Relaxed structures from a DFT study of gaseous Hf(SiH3)Cl3; name: trichloro(silyl)hafnium

They can include metastable forms and fragments. An ion may have rearranged or come apart. Learned potentials proposed many of the starting structures.

The cation of Hf(SiH3)Cl3 (3 Cl, 3 H, 1 Hf and 1 Si atoms, charge +1, doublet), relaxed in ωB97X-D3(BJ):
8
pbc="F F F"
Hf -0.845 -0.87 -0.765
Si 0.893 0.916 0.812
H 1.607 -0.117 1.585
H 1.602 1.558 -0.311
H -0.169 1.682 1.49
Cl -1.923 -1.902 0.959
Cl -1.962 0.751 -1.916
Cl 0.796 -2.02 -1.854

The anion of Hf(SiH3)Cl3 (3 Cl, 3 H, 1 Hf and 1 Si atoms, charge -1, doublet), relaxed in ωB97X-D3(BJ):
8
pbc="F F F"
Hf 0.826 0.538 -0.943
Si -0.786 -0.544 0.941
H -1.936 -1.342 0.388
H -0.197 -1.499 1.954
H -1.475 0.464 1.822
Cl 2.106 1.866 0.602
Cl 0.2 2.065 -2.705
Cl 1.263 -1.548 -2.058

The neutral form of Hf(SiH3)Cl2 (2 Cl, 3 H, 1 Hf and 1 Si atoms, doublet), relaxed in ωB97X-D3(BJ):
7
pbc="F F F"
Hf -1.137 0.98 0.325
Si 0.92 -0.809 -0.268
H 0.41 -2.149 -0.674
H 1.774 -0.307 -1.383
H 1.816 -1.018 0.905
Cl -3.295 0.112 0.444
Cl -0.487 3.192 0.651

The cation of Hf(SiH3)Cl2 (2 Cl, 3 H, 1 Hf and 1 Si atoms, charge +1, singlet), relaxed in ωB97X-D3(BJ):
7
pbc="F F F"
Hf -1.174 0.951 -0.674
Si 0.829 -0.765 -0.11
H 0.395 -2.107 -0.57
H 2.026 -0.295 -0.847
H 1.011 -0.704 1.356
Cl -2.785 0.095 0.638
Cl -0.301 2.825 0.207

The anion of Hf(SiH3)Cl2 (2 Cl, 3 H, 1 Hf and 1 Si atoms, charge -1, triplet), relaxed in ωB97X-D3(BJ):
7
pbc="F F F"
Hf 1.472 -0.347 -0.45
Si -1.083 0.277 0.353
H -1.524 1.724 0.417
H -1.615 -0.232 1.676
H -2.089 -0.303 -0.616
Cl 1.717 -1.723 -2.419
Cl 3.122 0.604 1.039
